Relaxed structures: I4/mmm MoSi2(001) on F-43m BN(100)

5 cells of MoSi2(001) on 8 of BN(100), with [2-10] along [001]; the film is strained by +1.0% and +1.0% in the plane and +0.0% along its normal. The learned potential PET-MAD placed the film on the substrate, for up to three pairs of terminations. DFT then relaxed up to 6 Å on each side of the interface, with the rest of the substrate held and the rest of the film rigid, and the same atoms of each slab alone.

The interface (64 B, 15 Mo, 64 N and 30 Si atoms), relaxed in r2SCAN+rVV10:
173
Lattice="5.1061 5.1061 0 -5.1061 5.1061 0 0 0 38.4" pbc="T T F"
B -0.003 0.002 6.649
B -2.556 2.555 6.649
B 2.55 2.555 6.649
B -0.002 5.108 6.649
N -0.001 1.27 7.032
N -2.554 3.823 7.032
N -0.001 3.839 7.029
N 2.552 3.823 7.032
N -2.554 6.392 7.029
N -0.001 6.376 7.032
N 2.552 6.392 7.029
N -0.001 8.945 7.029
B -1.276 1.277 7.937
B 1.276 1.277 7.937
B -3.829 3.83 7.937
B -1.277 3.83 7.937
B 1.278 3.831 7.937
B 3.829 3.83 7.937
B -1.276 6.383 7.937
B 1.276 6.383 7.937
N -1.264 2.553 8.844
N 1.264 2.553 8.844
N -3.817 5.106 8.844
N -1.289 5.106 8.844
N 1.289 5.106 8.844
N 3.817 5.106 8.844
N -1.264 7.659 8.844
N 1.264 7.659 8.844
B 0 0 9.751
B -2.553 2.553 9.751
B 0.001 2.554 9.751
B 2.553 2.553 9.751
B -2.552 5.107 9.751
B 0 5.106 9.751
B 2.554 5.107 9.751
B 0.001 7.66 9.751
N 0 1.276 10.641
N -2.553 3.83 10.641
N 0 3.83 10.641
N 2.553 3.83 10.641
N -2.553 6.383 10.641
N 0 6.383 10.641
N 2.553 6.383 10.641
N 0 8.936 10.641
B -1.276 1.276 11.543
B 1.276 1.276 11.543
B -3.83 3.83 11.543
B -1.277 3.83 11.543
B 1.277 3.83 11.543
B 3.83 3.83 11.543
B -1.276 6.383 11.543
B 1.276 6.383 11.543
N -1.277 2.553 12.446
N 1.277 2.553 12.446
N -3.83 5.106 12.446
N -1.277 5.106 12.446
N 1.277 5.106 12.446
N 3.83 5.106 12.446
N -1.276 7.659 12.446
N 1.276 7.659 12.446
B 0 0 13.349
B -2.553 2.553 13.349
B 0 2.553 13.349
B 2.553 2.553 13.349
B -2.553 5.106 13.349
B 0 5.106 13.349
B 2.553 5.106 13.349
B 0 7.659 13.349
N 0 1.276 14.251
N -2.553 3.83 14.251
N 0 3.83 14.251
N 2.553 3.83 14.251
N -2.553 6.383 14.251
N 0 6.383 14.251
N 2.553 6.383 14.251
N 0 8.936 14.251
B -1.276 1.276 15.154
B 1.276 1.276 15.154
B -3.83 3.83 15.154
B -1.277 3.83 15.154
B 1.277 3.83 15.154
B 3.83 3.83 15.154
B -1.276 6.383 15.154
B 1.276 6.383 15.154
N -1.277 2.553 16.057
N 1.277 2.553 16.057
N -3.83 5.106 16.057
N -1.277 5.106 16.057
N 1.277 5.106 16.057
N 3.83 5.106 16.057
N -1.276 7.659 16.057
N 1.276 7.659 16.057
B 2.554 5.105 16.945
B 0.009 0.009 16.959
B -0.002 2.54 16.966
B 2.554 2.555 16.953
B -2.552 5.106 16.964
B -0.009 5.098 16.952
B 0.001 7.661 16.959
B 2.552 7.653 16.965
N 2.543 3.826 17.828
N 2.553 6.38 17.843
N 0.015 1.267 17.876
N -2.549 3.841 17.892
N -0.022 3.827 17.864
N -2.553 6.373 17.869
N -0.014 6.359 17.855
N 0.016 8.96 17.855
B 1.272 3.838 18.721
B 3.834 3.89 18.731
B 1.28 6.354 18.724
B -1.284 3.809 18.803
B -3.828 3.863 18.785
B 3.841 6.333 18.786
B -3.811 6.39 18.799
B -1.292 6.37 18.763
N 1.253 2.59 19.644
N 1.302 5.087 19.639
N 3.787 5.103 19.625
N 1.272 7.634 19.595
N -1.268 7.668 19.573
N -1.247 2.506 19.698
N -1.292 5.082 19.784
N -3.762 5.169 19.776
B -0.005 7.742 20.239
B 0.018 2.605 20.519
B 2.608 4.995 20.511
B -2.529 5.007 20.671
Si 2.585 2.892 20.902
Si 0.086 4.893 20.968
Si 2.536 7.51 20.983
Si -4.325 5.671 21.554
Si -0.027 7.939 22.062
Mo 0.043 2.797 22.744
Mo -3.022 3.865 22.891
Mo 1.124 5.914 22.923
Mo -2.087 6.779 22.942
Mo 4.033 4.816 22.997
Si 1.974 3.743 24.104
Si -0.979 4.815 24.107
Si 3.167 6.968 24.102
Si -4.14 5.856 24.18
Si -0.002 7.907 24.327
Si 0.012 2.801 25.513
Si -3.028 3.829 25.511
Si 4.064 4.853 25.512
Si 1.047 5.832 25.517
Si -2.051 6.862 25.512
Mo 2.054 3.814 26.805
Mo -1.01 4.835 26.805
Mo -4.074 5.856 26.805
Mo 3.075 6.877 26.805
Mo 0.011 7.899 26.805
Si 0.011 2.793 28.071
Si -3.053 3.814 28.071
Si 4.096 4.835 28.071
Si 1.032 5.857 28.071
Si -2.032 6.878 28.071
Si 2.053 3.812 29.37
Si -1.011 4.833 29.37
Si -4.074 5.854 29.37
Si 3.074 6.875 29.37
Si 0.011 7.897 29.37
Mo 0.01 2.789 30.628
Mo -3.054 3.81 30.628
Mo 4.095 4.832 30.628
Mo 1.031 5.853 30.628
Mo -2.032 6.874 30.628
Si 2.054 3.811 31.853
Si -1.009 4.832 31.853
Si -4.073 5.854 31.853
Si 3.076 6.875 31.853
Si 0.012 7.896 31.853

The strained slab of I4/mmm MoSi2(001) alone (15 Mo and 30 Si atoms), relaxed in r2SCAN+rVV10:
45
Lattice="5.1061 5.1061 0 -5.1061 5.1061 0 0 0 24" pbc="T T F"
Si 2.107 3.806 6.947
Si -0.957 4.828 6.947
Si -4.021 5.849 6.947
Si 3.128 6.87 6.947
Si 0.064 7.891 6.947
Mo 0.064 2.785 8.126
Mo -3 3.806 8.126
Mo 4.149 4.827 8.126
Mo 1.085 5.849 8.126
Mo -1.978 6.87 8.126
Si 2.107 3.807 9.417
Si -0.957 4.828 9.417
Si -4.021 5.849 9.417
Si 3.128 6.87 9.417
Si 0.064 7.891 9.417
Si 0.064 2.786 10.712
Si -3 3.807 10.712
Si 4.149 4.828 10.712
Si 1.085 5.849 10.712
Si -1.979 6.871 10.712
Mo 2.106 3.807 12.003
Mo -0.957 4.828 12.003
Mo -4.021 5.849 12.003
Mo 3.128 6.871 12.003
Mo 0.064 7.892 12.003
Si 0.063 2.786 13.269
Si -3 3.807 13.269
Si 4.148 4.829 13.269
Si 1.085 5.85 13.269
Si -1.979 6.871 13.269
Si 2.106 3.805 14.569
Si -0.958 4.826 14.569
Si -4.021 5.847 14.569
Si 3.127 6.869 14.569
Si 0.064 7.89 14.569
Mo 0.063 2.782 15.827
Mo -3.001 3.804 15.827
Mo 4.148 4.825 15.827
Mo 1.084 5.846 15.827
Mo -1.98 6.867 15.827
Si 2.107 3.804 17.052
Si -0.956 4.825 17.052
Si -4.02 5.847 17.052
Si 3.129 6.868 17.052
Si 0.065 7.889 17.052

The interface (64 B, 15 Mo, 64 N and 30 Si atoms), relaxed in r2SCAN+rVV10:
173
Lattice="5.1061 5.1061 0 -5.1061 5.1061 0 0 0 40.32" pbc="T T F"
N -0.002 3.834 7.099
N -2.555 6.387 7.099
N 2.551 6.387 7.099
N -0.002 8.94 7.099
B -0.996 3.83 8.053
B 0.99 3.831 8.053
B -3.549 6.383 8.053
B -1.563 6.384 8.053
B 1.557 6.383 8.053
B 3.543 6.384 8.053
B -0.996 8.936 8.053
B 0.99 8.937 8.053
N -1.277 2.553 8.878
N 1.275 2.553 8.878
N -3.83 5.106 8.878
N -1.278 5.106 8.878
N 1.276 5.106 8.878
N 3.828 5.106 8.878
N -1.277 7.659 8.878
N 1.275 7.659 8.878
B 0 0.021 9.802
B 0 2.533 9.802
B -2.553 2.574 9.802
B 2.553 2.574 9.802
B -2.553 5.086 9.802
B 0 5.127 9.802
B 2.553 5.086 9.802
B 0 7.639 9.802
N -0.001 1.276 10.692
N -2.554 3.829 10.692
N -0.001 3.83 10.683
N 2.553 3.829 10.692
N -2.554 6.383 10.683
N -0.001 6.383 10.692
N 2.553 6.383 10.683
N -0.001 8.936 10.683
B -1.276 1.276 11.592
B 1.276 1.276 11.592
B -3.83 3.83 11.592
B -1.277 3.83 11.592
B 1.277 3.83 11.592
B 3.83 3.83 11.592
B -1.276 6.383 11.592
B 1.276 6.383 11.592
N -1.277 2.553 12.495
N 1.277 2.553 12.495
N -3.83 5.106 12.495
N -1.277 5.106 12.495
N 1.277 5.106 12.495
N 3.83 5.106 12.495
N -1.276 7.659 12.495
N 1.276 7.659 12.495
B 0 0 13.397
B -2.553 2.553 13.397
B 0 2.553 13.397
B 2.553 2.553 13.397
B -2.553 5.106 13.397
B 0 5.106 13.397
B 2.553 5.106 13.397
B 0 7.659 13.397
N 0 1.276 14.3
N -2.553 3.83 14.3
N 0 3.83 14.3
N 2.553 3.83 14.3
N -2.553 6.383 14.3
N 0 6.383 14.3
N 2.553 6.383 14.3
N 0 8.936 14.3
B -1.276 1.276 15.202
B 1.276 1.276 15.202
B -3.83 3.83 15.202
B -1.277 3.83 15.202
B 1.277 3.83 15.202
B 3.83 3.83 15.202
B -1.276 6.383 15.202
B 1.276 6.383 15.202
N -1.277 2.553 16.105
N 1.277 2.553 16.105
N -3.83 5.106 16.105
N -1.277 5.106 16.105
N 1.277 5.106 16.105
N 3.83 5.106 16.105
N -1.276 7.659 16.105
N 1.276 7.659 16.105
B 0 0 17.008
B -2.553 2.553 17.008
B 0 2.553 17.008
B 2.553 2.553 17.008
B -2.553 5.106 17.008
B 0 5.106 17.008
B 2.553 5.106 17.008
B 0 7.659 17.008
N 0.024 1.286 17.909
N -2.589 3.832 17.909
N 0 3.83 17.89
N 2.588 3.827 17.907
N -2.554 6.383 17.929
N -0.025 6.374 17.907
N 2.553 6.383 17.888
N -0.002 8.936 17.932
B -1.259 1.322 18.772
B 1.309 1.325 18.847
B -1.321 3.813 18.779
B 1.321 3.847 18.779
B -1.31 6.334 18.845
B 1.257 6.338 18.769
B 1.236 8.913 18.852
B -1.239 8.957 18.852
N -1.289 2.572 19.634
N 1.288 5.088 19.631
N 1.34 2.619 19.725
N -1.34 5.042 19.724
N 3.866 5.168 19.719
N 1.243 7.596 19.72
N -3.86 5.133 19.83
N -1.248 7.631 19.829
B -0.038 0.46 20.534
B 0.001 2.841 20.54
B 0 4.82 20.539
B 0.037 7.199 20.533
B 2.541 5.341 20.579
B 2.566 7.421 20.581
B 2.581 2.806 20.666
B -2.581 4.851 20.662
N -0.056 1.577 21.462
N -2.656 3.608 21.497
N 2.656 4.052 21.499
N 0.055 6.083 21.461
Si -2.552 6.387 22.879
Si 1.679 8.457 23.05
Si -0.483 2.085 23.051
Si 3.426 4.312 23.05
Si 0.482 5.579 23.051
Mo 1.479 3.325 24.303
Mo -1.48 4.34 24.302
Mo -4.563 5.307 24.338
Mo 2.553 6.385 24.339
Mo -0.543 7.464 24.338
Si -2.553 6.386 25.525
Si -0.492 2.279 25.584
Si 3.561 4.348 25.589
Si 0.491 5.386 25.584
Si 1.545 8.422 25.589
Si 1.532 3.316 26.888
Si -1.533 4.349 26.888
Si -4.585 5.361 26.895
Si 2.553 6.385 26.902
Si -0.521 7.41 26.895
Mo -0.511 2.3 28.185
Mo 3.574 4.343 28.185
Mo 0.51 5.364 28.185
Mo -2.553 6.385 28.185
Mo 1.532 8.428 28.185
Si 1.531 3.322 29.451
Si -1.532 4.343 29.451
Si -4.596 5.365 29.451
Si 2.553 6.386 29.451
Si -0.511 7.407 29.451
Si -0.511 2.299 30.75
Si 3.574 4.341 30.75
Si 0.51 5.362 30.75
Si -2.554 6.383 30.75
Si 1.531 8.426 30.75
Mo 1.531 3.318 32.008
Mo -1.533 4.34 32.008
Mo -4.597 5.361 32.008
Mo 2.552 6.382 32.008
Mo -0.512 7.403 32.008
Si -0.51 2.298 33.233
Si 3.575 4.34 33.233
Si 0.511 5.361 33.233
Si -2.552 6.383 33.233
Si 1.533 8.425 33.233
